Relaxed structures from a DFT study of these cases:
- an inhibitor layer of hexafluoroacetylacetone (enol) (bound by Hhfac + OH* → C5HO2F6* + H2O) on amorphous Al2O3 with 7.2 OH per nm²
- a full inhibitor layer of hexafluoroacetylacetone (enol) (bound by Hhfac + OH* → C5HO2F6* + H2O) on amorphous Al2O3 with 7.2 OH per nm²

They can include metastable forms and reference structures, such as a clean host or a free molecule. Learned potentials proposed many of the starting structures, and made any amorphous part.

A slab (Al36H14O61), relaxed in r2SCAN+rVV10 with the first 52 atoms held:
111
Lattice="10.3634 0 0 -0.0736 10.699 0 0 0 32.5" pbc="T T F"
H 0.559 4.656 6
H 9.607 0.713 6.199
H 5.632 10.403 6.731
O 0.467 5.129 6.829
O 9.748 10.666 6.761
H 9.216 6.821 7.071
O 5.081 10.394 7.52
H 5.85 3.325 7.611
H 1.074 0.032 7.696
O 8.667 6.339 7.703
O 9.895 2.857 7.856
O 7.309 9.059 7.923
O 7.394 1.112 8.008
O 5.21 2.731 8.013
O 2.407 3.369 8.13
Al 9.449 4.684 8.081
Al 1.776 5.05 8.104
O 2.843 6.349 8.106
Al 8.641 10.293 8.097
O 1.708 0.529 8.281
Al 1.059 2.227 8.485
Al 5.694 1.061 8.626
O 7.882 4.029 8.639
O 9.609 8.793 8.656
Al 8.473 2.212 8.85
Al 5.698 9.097 8.78
Al 8.071 7.672 8.858
O 3.776 9.044 9.201
Al 3.864 3.176 9.336
O 0.419 4.942 9.326
O 9.387 0.712 9.424
Al 3.141 7.388 9.432
O 4.031 1.361 9.509
O 6.329 7.542 9.528
Al 2.936 10.63 9.5
O 5.972 10.427 9.972
Al 6.879 4.149 10.114
O 0.801 2.328 10.245
O 5.134 4.168 10.174
Al 10.305 8.272 10.16
O 1.593 7.613 10.329
O 9.011 7.104 10.36
O 7.605 2.534 10.503
O 2.728 4.054 10.619
Al 0.226 0.58 10.739
O 4.096 6.629 10.674
Al 0.954 4.024 10.781
O 1.936 10.629 10.955
O 7.274 5.504 11.122
Al 5.875 6.843 11.183
O 9.971 9.604 11.252
Al 4.009 4.947 11.604
Al 5.878 10.121 11.64
Al 8.893 5.927 11.705
O 10.07 4.555 11.958
Al 8.005 1.817 12.093
Al 1.992 7.278 12.08
O 9.726 1.316 12.2
O 6.368 8.453 12.192
O 4.38 10.546 12.498
O 6.869 0.555 12.585
O 2.478 5.652 12.565
O 5.236 5.975 12.62
O 0.284 7.436 12.673
Al 2.546 10.401 12.687
O 4.49 3.603 12.81
Al 10.1 9.139 12.902
O 2.748 8.532 13.068
O 7.602 3.12 13.176
O 2.297 1.445 13.295
O 8.629 5.931 13.514
O 0.889 10.242 13.526
Al 0.372 1.228 13.715
Al 3.504 2.55 13.797
Al 6.011 3.342 13.811
Al 9.707 4.351 13.834
Al 7.072 8.514 13.871
Al 5.359 0.235 14.036
O 8.821 8.615 13.957
Al 2.262 5.395 14.296
Al 5.144 6.154 14.323
O 0.223 2.891 14.364
O 5.056 1.913 14.497
Al 9.957 7.052 14.459
O 0.563 5.529 14.556
H 1.615 3.337 14.831
O 2.578 3.714 14.803
O 6.501 7.151 14.802
O 6.617 9.988 14.789
O 9.41 0.845 14.931
O 6.038 4.726 14.933
O 3.499 6.553 14.882
Al 2.856 8.348 14.937
O 3.881 10.005 14.904
Al 7.655 5.633 15.1
O 0.992 8.058 15.179
O 8.651 4.159 15.354
Al 8.026 10.664 15.681
Al 9.241 2.511 15.778
O 8.86 6.76 15.946
H 3.896 10.081 15.875
H 0.827 8.408 16.063
O 7.601 1.602 16.291
H 8.566 7.603 16.349
O 3.054 8.606 16.687
O 8.421 9.424 16.833
H 7.049 1.85 17.032
O 10.128 2.432 17.256
H 2.986 7.874 17.297
H 0.128 3.227 17.643
H 8.937 9.67 17.602

A slab (Al36C10F12H14O63), relaxed in r2SCAN+rVV10 with the first 52 atoms held:
135
Lattice="10.3634 0 0 -0.0736 10.699 0 0 0 32.5" pbc="T T F"
H 0.559 4.656 6
H 9.607 0.713 6.199
H 5.632 10.403 6.731
O 0.467 5.129 6.829
O 9.748 10.666 6.761
H 9.216 6.821 7.071
O 5.081 10.394 7.52
H 5.85 3.325 7.611
H 1.074 0.032 7.696
O 8.667 6.339 7.703
O 9.895 2.857 7.856
O 7.309 9.059 7.923
O 7.394 1.112 8.008
O 5.21 2.731 8.013
O 2.407 3.369 8.13
Al 9.449 4.684 8.081
Al 1.776 5.05 8.104
O 2.843 6.349 8.106
Al 8.641 10.293 8.097
O 1.708 0.529 8.281
Al 1.059 2.227 8.485
Al 5.694 1.061 8.626
O 7.882 4.029 8.639
O 9.609 8.793 8.656
Al 8.473 2.212 8.85
Al 5.698 9.097 8.78
Al 8.071 7.672 8.858
O 3.776 9.044 9.201
Al 3.864 3.176 9.336
O 0.419 4.942 9.326
O 9.387 0.712 9.424
Al 3.141 7.388 9.432
O 4.031 1.361 9.509
O 6.329 7.542 9.528
Al 2.936 10.63 9.5
O 5.972 10.427 9.972
Al 6.879 4.149 10.114
O 0.801 2.328 10.245
O 5.134 4.168 10.174
Al 10.305 8.272 10.16
O 1.593 7.613 10.329
O 9.011 7.104 10.36
O 7.605 2.534 10.503
O 2.728 4.054 10.619
Al 0.226 0.58 10.739
O 4.096 6.629 10.674
Al 0.954 4.024 10.781
O 1.936 10.629 10.955
O 7.274 5.504 11.122
Al 5.875 6.843 11.183
O 9.971 9.604 11.252
Al 4.009 4.947 11.604
Al 5.9 10.122 11.642
Al 8.888 5.936 11.711
O 10.072 4.566 11.962
Al 8.013 1.809 12.093
Al 1.981 7.265 12.067
O 9.736 1.317 12.2
O 6.365 8.445 12.193
O 4.394 10.546 12.481
O 6.912 0.529 12.579
O 2.464 5.641 12.561
O 5.233 5.967 12.618
O 0.287 7.447 12.694
Al 2.556 10.402 12.707
O 4.483 3.601 12.813
Al 10.092 9.151 12.901
O 2.76 8.515 13.025
O 7.597 3.089 13.207
O 2.272 1.47 13.257
O 8.628 5.938 13.519
O 0.893 10.237 13.537
Al 0.376 1.223 13.715
Al 3.479 2.556 13.789
Al 5.997 3.338 13.812
Al 9.713 4.386 13.833
Al 7.062 8.526 13.873
O 8.811 8.634 13.954
Al 5.276 0.219 14.058
Al 2.255 5.412 14.294
Al 5.143 6.152 14.321
O 0.181 2.892 14.361
O 5.024 1.906 14.503
Al 9.973 7.086 14.496
O 0.561 5.544 14.571
O 2.572 3.73 14.804
O 3.492 6.578 14.847
O 6.49 7.158 14.795
O 6.529 9.983 14.802
O 3.628 10.09 14.814
O 9.362 0.834 14.905
H 1.626 3.349 14.858
O 6.038 4.725 14.93
Al 2.828 8.353 14.867
Al 7.649 5.658 15.11
O 1.039 8.069 15.23
O 8.65 4.18 15.368
H 3.272 10.618 15.572
Al 9.165 2.505 15.659
Al 7.973 10.653 15.684
O 8.846 6.792 15.945
H 0.871 8.435 16.134
O 7.636 1.625 16.328
H 8.534 7.64 16.341
O 2.39 1.089 16.423
O 3.217 8.441 16.659
O 8.351 9.399 16.798
H 6.946 1.942 16.915
O 10.275 2.465 17.08
H 9.166 9.477 17.313
F 4.756 0.468 17.364
C 2.748 1.772 17.39
F 4.898 6.435 17.576
O 0.649 9.192 17.626
F 4.98 2.6 17.677
C 0.719 3.114 17.809
F 0.631 5.477 17.808
F 5.759 8.414 17.765
C 4.181 1.536 17.936
C 3.406 8.238 17.89
C 2.035 2.793 18.061
C 4.777 7.626 18.207
C 0.178 4.396 18.471
F 9.209 4.426 18.459
C 1.263 9.097 18.697
H 2.56 3.367 18.811
C 2.55 8.556 18.922
F 4.185 1.345 19.258
F 4.965 7.408 19.512
F 0.587 4.508 19.745
F 9.585 9.563 19.822
H 2.889 8.424 19.937
C 0.544 9.71 19.919
F 0.884 0.334 19.956
F 0.941 9.181 21.083
